Relaxed surfaces of SrLaAsS (F-43m)

Miller indices refer to the conventional cell with roughly a = 12.2 Å. A slab's termination, or an adsorbate's site, needn't be the most stable one. Unless it was free, the lattice is the bulk crystal's, which may come from another functional.

A (100) slab (8 As, 8 La, 8 S and 8 Sr atoms), relaxed in r2SCAN:
32
Lattice="8.6967 0 0 0 8.6967 0 0 0 24.9564" pbc="T T F"
Sr 2.156 0 7.927
Sr 6.54 0 7.927
S 0 2.225 7.903
As 4.348 2.255 7.889
As 4.348 6.442 7.889
S 0 6.472 7.903
La 2.187 4.348 7.966
La 6.509 4.348 7.966
Sr 0 2.163 10.938
La 4.348 2.19 10.894
As 2.258 4.348 10.885
As 6.439 4.348 10.885
Sr 0 6.534 10.938
La 4.348 6.507 10.894
S 2.243 0 10.992
S 6.454 0 10.992
S 4.348 2.106 13.964
Sr 2.186 4.348 14.018
Sr 6.511 4.348 14.018
S 4.348 6.591 13.964
La 2.159 0 14.062
La 6.538 0 14.062
As 0 2.091 14.071
As 0 6.606 14.071
La 0 2.161 16.991
Sr 4.348 2.192 17.03
La 0 6.536 16.991
Sr 4.348 6.505 17.03
As 2.094 0 17.067
As 6.603 0 17.067
S 2.124 4.348 17.054
S 6.573 4.348 17.054

A (100) slab (8 As, 8 La, 8 S and 8 Sr atoms), relaxed in r2SCAN:
32
Lattice="8.6967 0 0 0 8.6967 0 0 0 24.9776" pbc="T T F"
As 2.046 0 7.78
As 6.651 0 7.78
Sr 4.348 2.151 7.905
Sr 4.348 6.545 7.905
La 0 2.109 7.987
S 2.064 4.348 7.984
S 6.633 4.348 7.984
La 0 6.588 7.987
Sr 2.184 0 10.933
Sr 6.513 0 10.933
S 0 2.225 10.899
S 0 6.471 10.899
As 4.348 2.249 11.01
La 2.216 4.348 10.959
La 6.481 4.348 10.959
As 4.348 6.447 11.01
Sr 0 2.184 14.044
La 4.348 2.216 14.019
As 2.249 4.348 13.967
As 6.447 4.348 13.967
Sr 0 6.513 14.044
La 4.348 6.481 14.019
S 2.225 0 14.079
S 6.471 0 14.079
La 2.109 0 16.991
La 6.588 0 16.991
S 4.348 2.064 16.994
S 4.348 6.633 16.994
Sr 2.151 4.348 17.073
Sr 6.545 4.348 17.073
As 0 2.046 17.198
As 0 6.651 17.198
